Relaxed structures: Ge/Si0.875Sn0.125 on Si0.375Ge0.625(001)

Each layer is strained to the substrate's lattice, and an alloy is one quasirandom cell.

A superlattice of the two layers (Ge48Si43Sn5), relaxed in r2SCAN:
96
Lattice="7.8743 0 0 0 7.8743 0 0 0 33.8275" pbc="T T T"
Ge 7.858 0.01 0.648
Ge 7.862 3.937 0.637
Ge 3.943 4.066 0.735
Ge 3.948 7.754 0.747
Ge 1.943 3.961 2.115
Ge 5.926 3.967 2.133
Ge 1.943 7.857 2.119
Ge 5.927 7.851 2.145
Ge 1.971 1.973 3.534
Ge 5.9 1.974 3.544
Ge 1.931 5.908 3.579
Ge 5.94 5.906 3.599
Ge 0.001 1.971 4.981
Ge 3.933 1.971 4.986
Ge 3.932 5.906 4.985
Ge 0.003 5.906 5.05
Ge 0.001 0.017 6.447
Ge 3.935 0.001 6.426
Ge 0.002 3.922 6.448
Ge 3.935 3.939 6.428
Ge 1.973 0.005 7.875
Ge 5.901 0.004 7.873
Ge 1.973 3.931 7.875
Ge 5.901 3.932 7.873
Ge 1.973 1.968 9.313
Ge 5.903 1.968 9.314
Ge 1.97 5.904 9.307
Ge 5.906 5.904 9.308
Ge 0.003 1.967 10.747
Ge 3.936 1.967 10.746
Ge 0.003 5.902 10.747
Ge 3.937 5.902 10.747
Ge 3.935 0.002 12.178
Ge 0.004 3.933 12.189
Ge 3.937 3.929 12.183
Ge 0.005 7.872 12.184
Ge 1.975 0 13.625
Ge 5.903 0.002 13.607
Ge 1.975 3.928 13.628
Ge 5.903 3.926 13.618
Ge 5.893 5.907 15.028
Ge 1.97 1.962 15.075
Ge 5.91 1.957 15.058
Ge 1.985 5.902 15.054
Ge 7.862 5.905 16.444
Ge 3.949 1.957 16.511
Ge 7.869 1.957 16.516
Ge 3.953 5.905 16.507
Si 7.858 3.969 17.844
Si 3.959 3.932 17.884
Si 7.87 7.828 17.866
Si 3.949 7.867 17.906
Si 1.953 3.962 19.147
Si 5.929 3.949 19.232
Si 1.954 7.835 19.204
Si 5.929 7.847 19.237
Si 1.851 1.991 20.418
Si 6.029 1.962 20.533
Si 1.981 5.865 20.566
Si 5.9 5.897 20.623
Si 0.062 1.985 21.917
Sn 3.885 1.983 21.923
Si 0.031 5.878 21.913
Si 3.912 5.868 21.979
Si 0.144 7.856 23.199
Si 0.035 3.948 23.306
Si 3.785 7.764 23.349
Si 3.919 4.02 23.455
Sn 5.945 0.067 24.655
Si 5.955 3.886 24.663
Si 1.933 3.972 24.768
Si 1.916 7.831 24.759
Si 1.855 1.968 26.046
Si 6.035 2.098 26.143
Si 1.939 5.902 26.191
Sn 5.908 5.804 26.308
Si 0.036 2.002 27.558
Sn 3.918 1.996 27.561
Si 0.14 5.898 27.678
Si 3.779 5.893 27.696
Si 0.026 0.011 28.931
Si 0.057 3.948 28.975
Si 3.881 4.03 29.109
Si 3.908 7.794 29.064
Si 5.945 3.982 30.313
Si 5.945 7.841 30.306
Si 1.925 0.001 30.365
Si 1.925 3.949 30.421
Si 6.015 1.972 31.584
Si 1.853 1.961 31.676
Si 5.936 5.913 31.722
Si 1.935 5.924 31.754
Sn 3.958 1.968 33.084
Si 7.848 1.968 33.061
Si 3.942 5.917 33.062
Si 7.865 5.916 33.1
